Relaxed structures from a DFT study of Si substituting for Ti at the metastable form of the coincidence interface of C54 TiSi2(001) with N-terminated TiN(111)

They can include metastable forms and reference structures, such as a clean host or a free molecule. Learned potentials proposed many of the starting structures, and made any amorphous part.

A periodic cell (N76Si81Ti96), relaxed in r2SCAN with the first 59 atoms held:
253
Lattice="11.873 4.1324 0 2.3153 12.3972 0 0.2345 0.0124 21.0248" pbc="T T T"
Ti 6.356 7.856 17.347
Ti 3.435 8.077 17.347
Ti 5.11 10.427 17.323
Ti 6.681 12.847 17.29
Ti 1.513 0.639 17.364
Ti 5.979 2.877 17.383
Ti 3.102 3.053 17.412
Ti 10.534 5.026 17.408
Ti 7.616 5.262 17.356
Ti 4.733 5.464 17.391
Ti 12.098 7.407 17.391
Ti 9.21 7.651 17.359
Ti 10.799 10.035 17.421
Ti 7.928 10.238 17.39
Ti 2.23 10.663 17.45
Ti 9.538 12.677 17.424
Ti 11.206 15.053 17.409
Ti 1.791 5.681 17.458
Ti 12.423 12.433 17.457
N 4.486 2.087 18.432
N 7.726 6.929 18.438
N 1.609 2.26 18.488
N 6.113 4.529 18.548
N 10.602 6.675 18.456
N 1.984 7.333 18.47
N 6.452 9.472 18.51
N 5.291 12.108 18.544
N 3.703 9.65 18.623
N 10.833 11.763 18.592
N 7.948 11.984 18.611
N 9.711 14.342 18.601
N 14.264 16.41 18.648
N 9.004 4.4 18.669
N 12.093 9.033 18.698
N 9.258 9.31 18.657
N 12.606 14.183 18.709
N 4.814 7.095 19.03
N 3.217 4.712 19.062
Si 6.618 12.36 19.894
Si 4.128 8.533 19.989
Ti 9.077 11.016 20.009
Ti 4.155 11.219 19.973
Si 8.97 5.514 20.142
Si 1.839 1.852 20.22
Ti 4.311 2.91 20.194
Si 4.253 5.746 20.193
Ti 6.744 7.011 20.166
Ti 11.431 7.12 20.215
Si 9.136 8.355 20.225
Si 6.536 9.832 20.239
Si 9.004 14.188 20.235
Ti 11.276 15.274 20.156
Si 6.627 4.293 20.251
Si 11.645 4.557 20.297
Si 11.561 9.672 20.328
Si 11.361 12.067 20.288
Si 13.204 13.62 20.29
Si 1.997 4.238 20.426
Ti 1.834 7.019 20.368
Ti 2.784 9.049 1.209
Si 7.544 11.79 1.22
Ti 5.234 13.234 1.199
Ti 9.928 13.179 1.248
Ti 9.974 4.932 1.296
Ti 5.219 4.973 1.301
Si 5.187 7.695 1.307
Ti 7.576 9.05 1.251
Si 5.205 10.565 1.288
Si 2.76 11.766 1.296
Si 0.546 2.246 1.447
Si 5.262 2.226 1.389
Si 7.549 3.523 1.364
Si 2.876 3.564 1.414
Si 2.906 6.318 1.379
Si 7.673 6.351 1.371
Si 9.944 7.634 1.41
Si 9.967 10.415 1.354
Si 12.333 14.657 1.351
Ti 12.386 9.062 1.473
Si 12.272 11.738 1.514
Ti 5.196 9.097 3.406
Si 2.859 10.457 3.445
Si 7.608 10.471 3.394
Si 5.12 11.836 3.406
Ti 7.551 13.179 3.438
Ti 0.471 0.773 3.497
Si 2.863 2.173 3.485
Si 5.192 3.548 3.465
Si 9.932 3.553 3.502
Ti 7.595 4.929 3.493
Ti 2.841 4.955 3.512
Si 10.013 6.313 3.508
Si 5.261 6.365 3.458
Si 2.786 7.707 3.454
Si 7.581 7.673 3.461
Ti 9.981 9.058 3.512
Si 9.898 11.798 3.457
Ti 12.306 13.224 3.502
Si 9.97 14.576 3.459
Si 12.325 7.643 3.581
Si 12.374 10.461 3.579
Si 6.42 8.39 5.53
Ti 6.368 11.155 5.524
Si 4.024 1.479 5.582
Ti 6.409 2.87 5.589
Si 8.806 4.219 5.621
Si 4.076 4.256 5.6
Si 6.341 5.568 5.626
Ti 4.007 7.021 5.596
Ti 8.773 6.977 5.649
Si 1.673 8.393 5.644
Si 3.959 9.717 5.562
Si 8.708 9.781 5.565
Ti 11.098 11.134 5.643
Si 4.047 12.552 5.641
Si 8.772 12.564 5.635
Ti 13.497 15.236 5.624
Ti 1.67 2.848 5.721
Si 1.616 5.568 5.677
Si 11.146 5.605 5.668
Si 11.146 8.406 5.701
Si 11.055 13.826 5.658
Si 6.357 9.719 7.588
Ti 4.001 2.892 7.737
Si 11.207 4.232 7.732
Si 3.91 5.571 7.653
Ti 6.347 7.019 7.693
Si 8.507 8.453 7.657
Ti 4.052 11.085 7.706
Si 6.396 12.565 7.735
Si 6.43 4.263 7.844
Si 8.77 5.471 7.809
Ti 1.658 6.968 7.772
Ti 11.089 7.04 7.819
Si 4.099 8.349 7.821
Si 11.335 9.764 7.803
Ti 8.66 11.086 7.778
Si 11.072 12.499 7.812
Si 13.323 13.843 7.822
Si 8.667 13.892 7.811
Ti 11.07 15.236 7.797
Si 1.791 1.395 7.945
Si 1.616 4.228 7.949
Si 8.028 6.905 9.532
Si 9.666 9.301 9.457
Si 3.11 9.614 9.523
Si 6.049 10.988 9.63
Si 5.681 8.097 9.83
Ti 4.965 5.451 9.906
Si 3.724 12.25 9.858
Ti 10.408 5.065 9.979
Si 9.425 11.863 10.006
Ti 12.44 12.521 10.009
Ti 6.031 2.835 10.055
Si 3.157 3.076 10.112
Si 1.773 5.779 10.107
Si 12.128 7.431 10.172
Si 11.194 15.078 10.278
N 6.282 9.51 10.789
N 3.17 4.769 10.92
N 11.966 4.151 11.036
N 5.149 12.072 10.976
N 4.431 2.224 11.144
N 1.671 2.51 11.052
N 4.911 7.131 11.109
N 12.348 9.028 11.066
N 10.85 11.762 11.095
N 9.039 4.23 11.205
N 6.121 4.494 11.176
N 10.772 6.717 11.168
N 7.799 6.918 11.229
N 1.882 7.251 11.177
N 9.408 9.283 11.185
N 3.489 9.678 11.226
N 8.152 11.928 11.217
N 12.457 14.141 11.214
N 9.758 14.369 11.191
Ti 3.049 1.367 12.34
Ti 7.873 8.606 12.314
Ti 6.594 11.195 12.302
Ti 7.493 3.657 12.436
Ti 12.061 5.723 12.439
Ti 9.187 5.97 12.36
Ti 6.273 6.155 12.381
Ti 3.327 6.457 12.364
Ti 10.725 8.346 12.403
Ti 4.919 8.792 12.37
Ti 2.022 8.979 12.372
Ti 12.241 10.758 12.417
Ti 3.665 11.363 12.395
Ti 8.164 13.592 12.354
Ti 12.766 15.724 12.446
Ti 4.619 3.836 12.477
Ti 1.762 4.048 12.517
Ti 9.472 10.955 12.455
Ti 10.991 13.376 12.484
N 1.532 0.661 13.625
N 6 2.868 13.641
N 3.117 3.058 13.643
N 10.54 5.029 13.635
N 4.728 5.493 13.633
N 12.133 7.433 13.647
N 9.228 7.648 13.612
N 6.349 7.861 13.587
N 3.439 8.064 13.628
N 7.935 10.236 13.599
N 5.082 10.445 13.582
N 6.689 12.851 13.597
N 7.653 5.268 13.657
N 1.841 5.705 13.656
N 10.829 10.016 13.684
N 2.207 10.645 13.661
N 12.42 12.405 13.663
N 9.551 12.647 13.68
N 11.211 15.046 13.684
Ti 7.721 6.917 14.844
Ti 8.059 11.908 14.827
Ti 5.18 12.108 14.822
Ti 4.487 2.161 14.865
Ti 1.629 2.352 14.883
Ti 9.03 4.311 14.887
Ti 6.114 4.53 14.926
Ti 3.244 4.75 14.916
Ti 10.639 6.699 14.886
Ti 4.851 7.108 14.857
Ti 1.958 7.311 14.925
Ti 12.221 9.094 14.915
Ti 9.333 9.318 14.872
Ti 6.452 9.514 14.854
Ti 3.576 9.727 14.86
Ti 12.59 14.073 14.915
Ti 9.697 14.325 14.911
Ti 14.199 16.47 14.918
Ti 10.954 11.692 14.964
N 2.997 1.405 16.099
N 7.514 3.583 16.14
N 12.01 5.741 16.134
N 9.13 5.976 16.132
N 6.215 6.186 16.131
N 10.719 8.384 16.14
N 7.824 8.579 16.099
N 4.96 8.77 16.088
N 6.576 11.173 16.066
N 3.71 11.374 16.134
N 8.19 13.597 16.102
N 4.603 3.809 16.15
N 1.736 4.02 16.157
N 3.338 6.394 16.169
N 2.072 8.997 16.167
N 12.326 10.753 16.196
N 9.424 10.986 16.166
N 11.063 13.38 16.174
N 12.714 15.742 16.167

A periodic cell (N76Si81Ti96), relaxed in r2SCAN with the first 59 atoms held:
253
Lattice="11.873 4.1324 0 2.3153 12.3972 0 0.2345 0.0124 21.0248" pbc="T T T"
Ti 6.356 7.856 17.347
Ti 3.435 8.077 17.347
Ti 5.11 10.427 17.323
Ti 6.681 12.847 17.29
Ti 1.513 0.639 17.364
Ti 5.979 2.877 17.383
Ti 3.102 3.053 17.412
Ti 10.534 5.026 17.408
Ti 7.616 5.262 17.356
Ti 4.733 5.464 17.391
Ti 12.098 7.407 17.391
Ti 9.21 7.651 17.359
Ti 10.799 10.035 17.421
Ti 7.928 10.238 17.39
Ti 2.23 10.663 17.45
Ti 9.538 12.677 17.424
Ti 11.206 15.053 17.409
Ti 1.791 5.681 17.458
Ti 12.423 12.433 17.457
N 4.486 2.087 18.432
N 7.726 6.929 18.438
N 1.609 2.26 18.488
N 6.113 4.529 18.548
N 10.602 6.675 18.456
N 1.984 7.333 18.47
N 6.452 9.472 18.51
N 5.291 12.108 18.544
N 3.703 9.65 18.623
N 10.833 11.763 18.592
N 7.948 11.984 18.611
N 9.711 14.342 18.601
N 14.264 16.41 18.648
N 9.004 4.4 18.669
N 12.093 9.033 18.698
N 9.258 9.31 18.657
N 12.606 14.183 18.709
N 4.814 7.095 19.03
N 3.217 4.712 19.062
Si 6.618 12.36 19.894
Si 4.128 8.533 19.989
Ti 9.077 11.016 20.009
Ti 4.155 11.219 19.973
Si 8.97 5.514 20.142
Si 1.839 1.852 20.22
Ti 4.311 2.91 20.194
Si 4.253 5.746 20.193
Ti 6.744 7.011 20.166
Ti 11.431 7.12 20.215
Si 9.136 8.355 20.225
Si 6.536 9.832 20.239
Si 9.004 14.188 20.235
Ti 11.276 15.274 20.156
Si 6.627 4.293 20.251
Si 11.645 4.557 20.297
Si 11.561 9.672 20.328
Si 11.361 12.067 20.288
Si 13.204 13.62 20.29
Si 1.997 4.238 20.426
Ti 1.834 7.019 20.368
Ti 2.796 9.043 1.214
Si 7.558 11.786 1.218
Ti 5.248 13.23 1.187
Ti 9.94 13.177 1.243
Ti 9.986 4.929 1.296
Ti 5.231 4.975 1.3
Si 5.197 7.69 1.313
Ti 7.586 9.047 1.252
Si 5.215 10.554 1.282
Si 2.773 11.758 1.291
Si 12.345 14.655 1.349
Si 0.554 2.248 1.428
Si 5.274 2.231 1.386
Si 7.562 3.527 1.363
Si 2.888 3.568 1.41
Si 2.918 6.317 1.383
Si 7.686 6.349 1.372
Si 9.951 7.629 1.409
Si 9.977 10.411 1.352
Ti 12.399 9.066 1.462
Si 12.281 11.739 1.512
Ti 5.242 9.088 3.408
Si 2.898 10.452 3.447
Si 7.646 10.466 3.391
Si 5.172 11.826 3.386
Ti 7.601 13.176 3.431
Si 10.027 14.574 3.444
Ti 0.511 0.776 3.466
Si 2.921 2.155 3.458
Si 9.987 3.538 3.505
Si 5.227 3.551 3.466
Ti 2.882 4.946 3.517
Ti 7.648 4.926 3.497
Si 10.056 6.308 3.509
Si 5.302 6.364 3.465
Si 12.346 7.644 3.546
Si 2.837 7.693 3.474
Si 7.621 7.669 3.47
Ti 10.018 9.052 3.511
Si 9.945 11.791 3.453
Ti 12.356 13.216 3.501
Si 12.416 10.459 3.569
Si 6.462 8.385 5.549
Ti 6.41 11.153 5.524
Si 4.091 1.48 5.59
Ti 6.465 2.845 5.559
Ti 1.74 2.879 5.621
Si 8.894 4.214 5.616
Si 4.15 4.288 5.628
Si 6.389 5.556 5.621
Ti 4.067 6.999 5.647
Si 4.009 9.698 5.555
Si 8.76 9.776 5.555
Ti 11.148 11.124 5.641
Si 4.092 12.538 5.555
Si 8.828 12.559 5.622
Si 1.655 5.574 5.667
Si 11.234 5.586 5.676
Ti 8.831 6.971 5.658
Si 1.726 8.383 5.652
Si 11.2 8.389 5.696
Si 11.112 13.82 5.65
Ti 13.565 15.234 5.654
Si 1.827 1.475 7.649
Si 6.406 9.759 7.598
Ti 4.111 2.918 7.748
Si 6.717 4.123 7.713
Ti 6.415 6.962 7.737
Si 8.505 8.475 7.653
Ti 4.116 11.093 7.652
Si 11.39 4.23 7.823
Si 8.91 5.48 7.814
Si 3.821 5.583 7.792
Ti 1.666 6.946 7.778
Ti 11.209 6.998 7.821
Si 11.358 9.736 7.8
Ti 8.753 11.086 7.757
Si 6.467 12.514 7.782
Si 11.136 12.497 7.795
Si 13.433 13.805 7.846
Si 8.763 13.865 7.805
Ti 11.213 15.217 7.795
Si 1.678 4.197 7.9
Si 4.158 8.343 7.875
Si 5.507 5.174 9.377
Si 8.116 6.929 9.539
Si 9.683 9.295 9.468
Si 3.226 9.743 9.54
Si 5.804 10.963 9.715
Si 5.653 7.997 9.902
Ti 3.734 12.826 9.869
Ti 6.003 2.751 10.041
Ti 10.409 5.038 10.03
Si 9.413 11.869 10.015
Ti 12.44 12.527 10.025
Si 3.165 3.127 10.118
Si 1.796 5.761 10.144
Si 12.068 7.423 10.164
Si 11.197 15.072 10.28
N 6.221 9.501 10.785
N 1.644 2.414 10.929
N 6.019 4.56 11.008
N 3.08 4.717 11.036
N 4.415 2.226 11.146
N 12.326 9.004 11.064
N 10.851 11.77 11.088
N 5.207 12.064 11.074
N 11.838 4.125 11.159
N 8.99 4.229 11.218
N 10.74 6.716 11.2
N 7.776 6.935 11.221
N 4.867 7.183 11.214
N 1.873 7.26 11.164
N 9.397 9.29 11.193
N 3.469 9.702 11.248
N 8.156 11.935 11.231
N 12.446 14.137 11.228
N 9.751 14.367 11.177
Ti 3.053 1.362 12.348
Ti 3.335 6.465 12.335
Ti 7.865 8.607 12.327
Ti 6.603 11.217 12.324
Ti 7.48 3.659 12.424
Ti 4.598 3.874 12.432
Ti 9.15 5.976 12.375
Ti 6.234 6.171 12.355
Ti 10.711 8.351 12.414
Ti 4.908 8.838 12.403
Ti 2.011 8.988 12.389
Ti 12.234 10.757 12.419
Ti 3.644 11.408 12.359
Ti 8.162 13.603 12.369
Ti 12.754 15.748 12.44
Ti 1.732 4.029 12.523
Ti 12.021 5.726 12.476
Ti 9.475 10.96 12.458
Ti 10.977 13.386 12.493
N 1.521 0.667 13.633
N 5.984 2.881 13.624
N 3.109 3.063 13.635
N 7.623 5.274 13.642
N 4.714 5.497 13.621
N 1.833 5.689 13.641
N 9.213 7.65 13.62
N 6.337 7.868 13.586
N 3.429 8.066 13.626
N 7.934 10.241 13.61
N 5.069 10.469 13.601
N 6.687 12.857 13.613
N 10.512 5.034 13.655
N 12.106 7.426 13.667
N 10.824 10.016 13.69
N 2.193 10.653 13.664
N 12.412 12.403 13.666
N 9.546 12.648 13.687
N 11.185 15.052 13.686
Ti 7.704 6.914 14.842
Ti 4.842 7.11 14.846
Ti 8.062 11.912 14.838
Ti 5.17 12.108 14.827
Ti 4.481 2.17 14.858
Ti 1.618 2.353 14.896
Ti 8.998 4.311 14.88
Ti 6.105 4.532 14.914
Ti 3.238 4.75 14.903
Ti 10.624 6.704 14.896
Ti 1.951 7.305 14.928
Ti 12.212 9.088 14.917
Ti 9.325 9.32 14.875
Ti 6.449 9.513 14.87
Ti 3.566 9.726 14.878
Ti 12.568 14.069 14.927
Ti 9.678 14.326 14.912
Ti 14.186 16.464 14.927
Ti 10.953 11.69 14.965
N 2.995 1.409 16.1
N 7.503 3.585 16.139
N 4.599 3.813 16.148
N 12.003 5.741 16.136
N 9.12 5.973 16.135
N 6.208 6.184 16.13
N 10.714 8.384 16.146
N 7.822 8.577 16.102
N 4.957 8.769 16.09
N 6.574 11.174 16.068
N 3.704 11.376 16.139
N 8.18 13.598 16.105
N 1.734 4.022 16.158
N 3.334 6.391 16.169
N 2.064 8.997 16.163
N 12.325 10.752 16.198
N 9.421 10.987 16.169
N 11.053 13.38 16.175
N 12.703 15.742 16.168

A periodic cell (N76Si81Ti96), relaxed in r2SCAN with the first 59 atoms held:
253
Lattice="11.873 4.1324 0 2.3153 12.3972 0 0.2345 0.0124 21.0248" pbc="T T T"
Ti 6.356 7.856 17.347
Ti 3.435 8.077 17.347
Ti 5.11 10.427 17.323
Ti 6.681 12.847 17.29
Ti 1.513 0.639 17.364
Ti 5.979 2.877 17.383
Ti 3.102 3.053 17.412
Ti 10.534 5.026 17.408
Ti 7.616 5.262 17.356
Ti 4.733 5.464 17.391
Ti 12.098 7.407 17.391
Ti 9.21 7.651 17.359
Ti 10.799 10.035 17.421
Ti 7.928 10.238 17.39
Ti 2.23 10.663 17.45
Ti 9.538 12.677 17.424
Ti 11.206 15.053 17.409
Ti 1.791 5.681 17.458
Ti 12.423 12.433 17.457
N 4.486 2.087 18.432
N 7.726 6.929 18.438
N 1.609 2.26 18.488
N 6.113 4.529 18.548
N 10.602 6.675 18.456
N 1.984 7.333 18.47
N 6.452 9.472 18.51
N 5.291 12.108 18.544
N 3.703 9.65 18.623
N 10.833 11.763 18.592
N 7.948 11.984 18.611
N 9.711 14.342 18.601
N 14.264 16.41 18.648
N 9.004 4.4 18.669
N 12.093 9.033 18.698
N 9.258 9.31 18.657
N 12.606 14.183 18.709
N 4.814 7.095 19.03
N 3.217 4.712 19.062
Si 6.618 12.36 19.894
Si 4.128 8.533 19.989
Ti 9.077 11.016 20.009
Ti 4.155 11.219 19.973
Si 8.97 5.514 20.142
Si 1.839 1.852 20.22
Ti 4.311 2.91 20.194
Si 4.253 5.746 20.193
Ti 6.744 7.011 20.166
Ti 11.431 7.12 20.215
Si 9.136 8.355 20.225
Si 6.536 9.832 20.239
Si 9.004 14.188 20.235
Ti 11.276 15.274 20.156
Si 6.627 4.293 20.251
Si 11.645 4.557 20.297
Si 11.561 9.672 20.328
Si 11.361 12.067 20.288
Si 13.204 13.62 20.29
Si 1.997 4.238 20.426
Ti 1.834 7.019 20.368
Ti 2.801 9.086 1.208
Ti 7.595 9.091 1.25
Si 7.563 11.828 1.219
Ti 5.256 13.274 1.191
Ti 5.239 5.017 1.297
Ti 9.993 4.977 1.29
Si 5.201 7.733 1.306
Si 5.221 10.597 1.277
Si 2.78 11.798 1.29
Ti 9.948 13.219 1.251
Si 12.35 14.692 1.347
Si 0.56 2.3 1.428
Si 5.278 2.274 1.386
Si 2.897 3.618 1.417
Si 7.57 3.57 1.357
Si 2.93 6.365 1.388
Si 7.689 6.397 1.368
Si 9.957 7.681 1.405
Si 9.983 10.46 1.355
Ti 12.408 9.119 1.474
Si 12.286 11.785 1.525
Ti 5.22 9.145 3.401
Si 2.882 10.505 3.434
Si 7.639 10.525 3.391
Si 5.16 11.881 3.381
Ti 7.579 13.231 3.429
Ti 0.482 0.833 3.46
Si 2.896 2.213 3.461
Si 5.206 3.609 3.46
Si 9.953 3.609 3.486
Ti 2.843 5.015 3.53
Ti 7.615 4.985 3.484
Si 5.277 6.417 3.456
Si 10.031 6.372 3.499
Si 7.601 7.726 3.462
Si 2.793 7.758 3.47
Ti 9.994 9.112 3.512
Si 9.932 11.847 3.473
Ti 12.336 13.277 3.515
Si 9.993 14.633 3.451
Si 12.322 7.704 3.553
Si 12.386 10.529 3.607
Si 6.459 8.483 5.531
Si 4.002 9.802 5.547
Ti 6.406 11.245 5.521
Si 4.08 12.628 5.541
Si 4.085 1.563 5.586
Ti 1.729 2.982 5.631
Ti 6.443 2.969 5.574
Si 8.862 4.325 5.6
Si 4.117 4.366 5.601
Si 6.386 5.659 5.618
Ti 4.049 7.119 5.602
Si 8.757 9.868 5.569
Si 8.81 12.657 5.631
Si 11.092 13.953 5.633
Ti 13.555 15.363 5.598
Si 1.649 5.703 5.746
Si 11.209 5.689 5.665
Ti 8.817 7.069 5.651
Si 1.724 8.516 5.709
Si 11.197 8.493 5.686
Ti 11.14 11.254 5.705
Si 1.785 1.552 7.642
Si 6.409 9.842 7.593
Ti 4.098 11.197 7.634
Ti 4.053 2.991 7.718
Si 3.892 5.683 7.667
Ti 6.366 7.091 7.681
Si 8.51 8.543 7.662
Si 6.466 4.346 7.844
Si 11.358 4.332 7.784
Si 8.826 5.57 7.811
Ti 11.156 7.109 7.82
Si 4.14 8.431 7.82
Si 11.369 9.793 7.793
Ti 8.767 11.176 7.769
Si 6.459 12.61 7.781
Si 8.699 14.002 7.763
Si 13.349 14.069 7.812
Ti 11.086 15.368 7.761
Ti 1.634 7.14 7.925
Si 11.099 12.749 7.865
Si 1.651 4.253 7.952
Si 8.018 6.956 9.528
Si 9.715 9.297 9.467
Si 3.179 9.768 9.469
Si 5.826 11.01 9.682
Si 5.67 8.098 9.826
Ti 4.975 5.452 9.899
Ti 3.75 12.847 9.863
Ti 6.019 2.842 10.043
Ti 10.398 5.024 10.012
Si 9.452 11.854 10.038
Si 3.2 3.095 10.079
Si 1.771 5.715 10.123
Si 12.075 7.417 10.159
Si 12.403 12.306 10.161
Si 11.193 14.992 10.224
N 6.225 9.523 10.769
N 1.667 2.421 10.921
N 3.161 4.758 10.93
N 12.423 13.918 11.046
N 4.432 2.217 11.148
N 11.844 4.099 11.122
N 4.9 7.127 11.103
N 12.344 8.985 11.078
N 10.919 11.737 11.077
N 5.22 12.062 11.062
N 9.027 4.148 11.195
N 6.122 4.484 11.176
N 10.751 6.693 11.187
N 7.8 6.907 11.223
N 1.791 7.248 11.159
N 9.415 9.279 11.197
N 3.431 9.658 11.187
N 8.198 11.904 11.243
N 9.754 14.325 11.161
Ti 3.058 1.341 12.346
Ti 7.878 8.578 12.332
Ti 6.605 11.186 12.309
Ti 3.659 11.377 12.325
Ti 8.172 13.582 12.349
Ti 7.496 3.624 12.42
Ti 9.163 5.945 12.37
Ti 6.27 6.142 12.375
Ti 3.363 6.418 12.377
Ti 10.72 8.319 12.416
Ti 4.912 8.792 12.355
Ti 2.056 8.972 12.432
Ti 12.78 15.742 12.416
Ti 4.615 3.826 12.475
Ti 1.758 4.008 12.515
Ti 12.036 5.698 12.459
Ti 12.264 10.683 12.502
Ti 9.47 10.909 12.481
Ti 10.99 13.36 12.502
N 1.53 0.645 13.619
N 5.999 2.852 13.638
N 3.119 3.039 13.645
N 10.527 5.001 13.639
N 4.73 5.479 13.637
N 9.219 7.622 13.617
N 6.343 7.85 13.582
N 3.437 8.049 13.622
N 7.937 10.221 13.607
N 5.072 10.436 13.571
N 2.202 10.627 13.644
N 6.697 12.837 13.602
N 7.646 5.247 13.651
N 1.85 5.67 13.655
N 12.128 7.404 13.656
N 10.826 9.99 13.705
N 12.417 12.383 13.667
N 9.555 12.627 13.68
N 11.211 15.019 13.67
Ti 4.835 7.111 14.838
Ti 8.067 11.897 14.834
Ti 5.177 12.09 14.814
Ti 4.489 2.15 14.867
Ti 1.628 2.338 14.893
Ti 9.017 4.276 14.881
Ti 6.11 4.524 14.915
Ti 3.231 4.741 14.909
Ti 10.631 6.679 14.889
Ti 7.713 6.9 14.85
Ti 1.948 7.299 14.928
Ti 12.218 9.069 14.923
Ti 9.336 9.3 14.876
Ti 6.458 9.503 14.855
Ti 3.574 9.709 14.863
Ti 12.576 14.05 14.925
Ti 9.69 14.31 14.914
Ti 14.199 16.432 14.9
Ti 10.954 11.678 14.968
N 2.996 1.396 16.097
N 7.506 3.579 16.139
N 4.6 3.807 16.148
N 12.008 5.724 16.128
N 9.125 5.963 16.127
N 6.205 6.182 16.128
N 10.718 8.366 16.145
N 7.821 8.57 16.101
N 4.963 8.767 16.087
N 6.575 11.166 16.067
N 3.71 11.368 16.136
N 8.185 13.588 16.105
N 1.737 4.009 16.163
N 3.336 6.387 16.17
N 2.072 8.99 16.162
N 12.326 10.742 16.201
N 9.424 10.978 16.171
N 11.059 13.371 16.176
N 12.712 15.731 16.166
